Relaxed structures: P63/mmc Pr(0001) on Pm-3m MgAu(110)

5 cells of Pr(0001) on 4 of MgAu(110), with [1-100] along [001]; the film is strained by +0.8% and −1.2% in the plane and +0.2% along its normal. The learned potential PET-MAD placed the film on the substrate, for up to three pairs of terminations. DFT then relaxed up to 6 Å on each side of the interface, with the rest of the substrate held and the rest of the film rigid, and the same atoms of each slab alone.

The interface (Au20Mg20Pr20), relaxed in r2SCAN+rVV10:
60
Lattice="-6.5066 0 0 -3.2533 -9.2018 0 0 0 34.56" pbc="T T F"
Mg -6.507 -4.601 6.943
Mg -3.254 -4.601 6.943
Mg -3.254 0 6.943
Mg -0.001 0 6.943
Au -8.133 -6.904 7.106
Au -4.88 -6.904 7.106
Au -4.88 -2.303 7.106
Au -1.626 -2.303 7.106
Mg -6.508 -6.901 9.302
Mg -3.255 -6.901 9.302
Au -4.883 -4.602 9.299
Au -1.63 -4.602 9.299
Mg -6.508 -2.3 9.302
Mg -3.255 -2.3 9.302
Au -4.883 -0.001 9.299
Au -1.63 -0.001 9.299
Au -8.133 -6.901 11.594
Au -4.88 -6.901 11.594
Mg -6.507 -4.601 11.594
Mg -3.253 -4.601 11.594
Au -4.88 -2.3 11.594
Au -1.627 -2.3 11.594
Mg -3.253 0 11.594
Mg 0 0 11.594
Au -4.881 -9.193 13.899
Mg -3.313 -6.888 13.915
Au -8.127 -4.617 13.897
Au -4.891 -4.586 13.901
Mg -6.573 -2.308 13.921
Mg -3.217 -2.298 13.944
Au -4.872 -0.009 13.857
Mg -6.484 -6.907 13.957
Au -8.235 -6.819 16.132
Au -4.949 -2.371 16.11
Mg -6.403 -0.003 16.134
Mg -6.515 -9.198 16.187
Mg -6.447 -4.687 16.227
Mg -3.189 -4.501 16.209
Au -4.833 -7.028 16.536
Au -1.581 -2.173 16.573
Pr -7.541 -7.283 19.003
Pr -4.292 -1.911 18.995
Pr -4.468 -9.193 19.13
Pr -4.364 -5.583 19.184
Pr -7.613 -3.616 19.218
Pr -5.525 -0.011 21.942
Pr -5.502 -3.698 22.034
Pr -5.537 -7.377 22.054
Pr -2.264 -5.518 22.058
Pr -2.28 -1.816 22.07
Pr -3.489 -7.378 25.087
Pr -6.743 -5.538 25.087
Pr -3.489 -3.698 25.087
Pr -6.743 -1.857 25.087
Pr -3.489 -0.017 25.087
Pr -5.67 -7.377 27.875
Pr -2.417 -5.537 27.875
Pr -5.67 -3.696 27.875
Pr -2.417 -1.856 27.875
Pr -5.67 -0.016 27.875

The strained slab of P63/mmc Pr(0001) alone (Pr20), relaxed in r2SCAN+rVV10:
20
Lattice="-6.5066 0 0 -3.2533 -9.2018 0 0 0 22.4" pbc="T T F"
Pr -6.036 -9.122 6.837
Pr -2.762 -7.286 6.843
Pr -6.032 -5.451 6.845
Pr -2.766 -3.615 6.832
Pr -6.023 -1.768 6.865
Pr -3.933 -9.121 9.71
Pr -7.187 -7.293 9.695
Pr -3.925 -5.445 9.704
Pr -7.186 -3.607 9.7
Pr -3.921 -1.772 9.686
Pr -5.976 -9.144 12.764
Pr -2.723 -7.303 12.764
Pr -5.976 -5.463 12.764
Pr -2.723 -3.623 12.764
Pr -5.976 -1.782 12.764
Pr -8.157 -9.143 15.553
Pr -4.904 -7.302 15.553
Pr -8.157 -5.462 15.553
Pr -4.904 -3.621 15.553
Pr -1.65 -1.781 15.553
